Relaxed point defects in AgCu2KNa2P2 (P-3m1)

Each is one defect in a periodic cell, named by the atoms that it adds and removes. Nearby atoms may have rearranged, and its site needn't be the most stable one. Unless it was free, the lattice is the bulk crystal's, which may come from another functional.

One Cu vacancy (Ag12Cu23K12Na24P24, net moment 1 μB), relaxed in r2SCAN:
95
Lattice="-10.8793 0 0 5.4397 -9.4218 0 -16.319 9.4218 19.4943" pbc="T T T"
Ag -2.724 -9.419 0.002
Ag 2.709 -9.415 0.008
Ag -6.804 -7.063 0.008
Ag -4.085 -7.063 0.005
Ag -1.364 -7.064 0.002
Ag 1.356 -7.055 0.008
Ag -5.445 -4.709 0.008
Ag -6.811 -2.358 0.008
Ag -4.091 -2.349 0.008
P -2.727 -7.847 1.909
P 2.715 -7.843 1.915
P -5.449 -3.14 1.915
P -0.02 -3.129 1.891
Na -8.173 -4.703 1.992
Na -2.737 -4.705 1.97
Na -10.893 0.012 1.97
Na -5.45 0.006 1.97
K -0.013 -6.271 3.407
K -8.175 -1.564 3.407
K -2.752 -1.552 3.429
K -5.461 -6.269 3.485
Na -5.505 -3.182 4.919
Na -10.923 -3.115 4.855
Na -13.597 1.648 4.919
Na -8.152 1.566 4.894
P -8.245 -4.661 5.008
P -2.729 -4.705 4.994
P -10.89 0.005 4.994
P -5.441 0.001 4.994
Cu -9.619 -5.44 6.528
Cu -8.257 -3.083 6.528
Cu -3.986 -5.55 6.643
Cu -1.362 -5.495 6.586
Cu -2.735 -3.138 6.587
Cu -12.249 -0.773 6.587
Cu -9.521 -0.784 6.586
Cu -6.792 -0.796 6.585
Cu -4.08 -0.785 6.586
Cu -10.786 1.516 6.643
Cu -5.427 1.569 6.585
P -13.598 -1.571 8.179
P -8.152 -1.573 8.178
P -16.312 3.135 8.178
P -10.796 3.092 8.167
Na -5.441 -3.215 8.269
Na -10.888 -3.136 8.293
Na -8.121 1.548 8.332
Na -13.536 1.609 8.269
K -8.136 -4.725 9.677
K -16.289 -0.017 9.734
K -10.866 -0.005 9.754
K -19.027 4.702 9.754
Na -13.59 -1.576 11.19
Na -8.147 -1.583 11.187
Na -16.302 3.137 11.187
Na -10.865 3.132 11.168
P -10.871 -3.145 11.311
P -5.436 -3.147 11.305
P -13.591 1.57 11.305
P -8.143 1.561 11.327
Cu -16.311 -1.578 12.901
Cu -10.873 -1.576 12.905
Cu -17.666 0.778 12.918
Cu -14.949 0.782 12.901
Cu -12.233 0.786 12.902
Cu -9.507 0.777 12.914
Cu -19.026 3.134 12.914
Cu -13.59 3.141 12.897
Cu -20.396 5.49 12.902
Cu -17.671 5.493 12.905
Cu -14.949 5.49 12.899
Cu -12.235 5.488 12.897
P -16.3 -0.011 14.5
P -10.879 -0.004 14.498
P -19.035 4.712 14.498
P -13.593 4.707 14.496
Na -13.597 -1.572 14.606
Na -8.153 -1.576 14.604
Na -16.311 3.137 14.604
Na -10.877 3.139 14.602
K -19.038 1.57 16.08
K -13.598 1.571 16.077
K -21.759 6.28 16.077
K -16.319 6.281 16.075
Na -16.321 0.001 17.529
Na -10.885 0.005 17.53
Na -19.046 4.714 17.53
Na -13.6 4.711 17.531
P -21.763 3.143 17.592
P -16.321 3.139 17.588
P -24.478 7.854 17.588
P -19.059 7.863 17.587
Ag -16.332 4.718 19.485
Ag -17.691 7.073 19.476
Ag -14.972 7.074 19.485
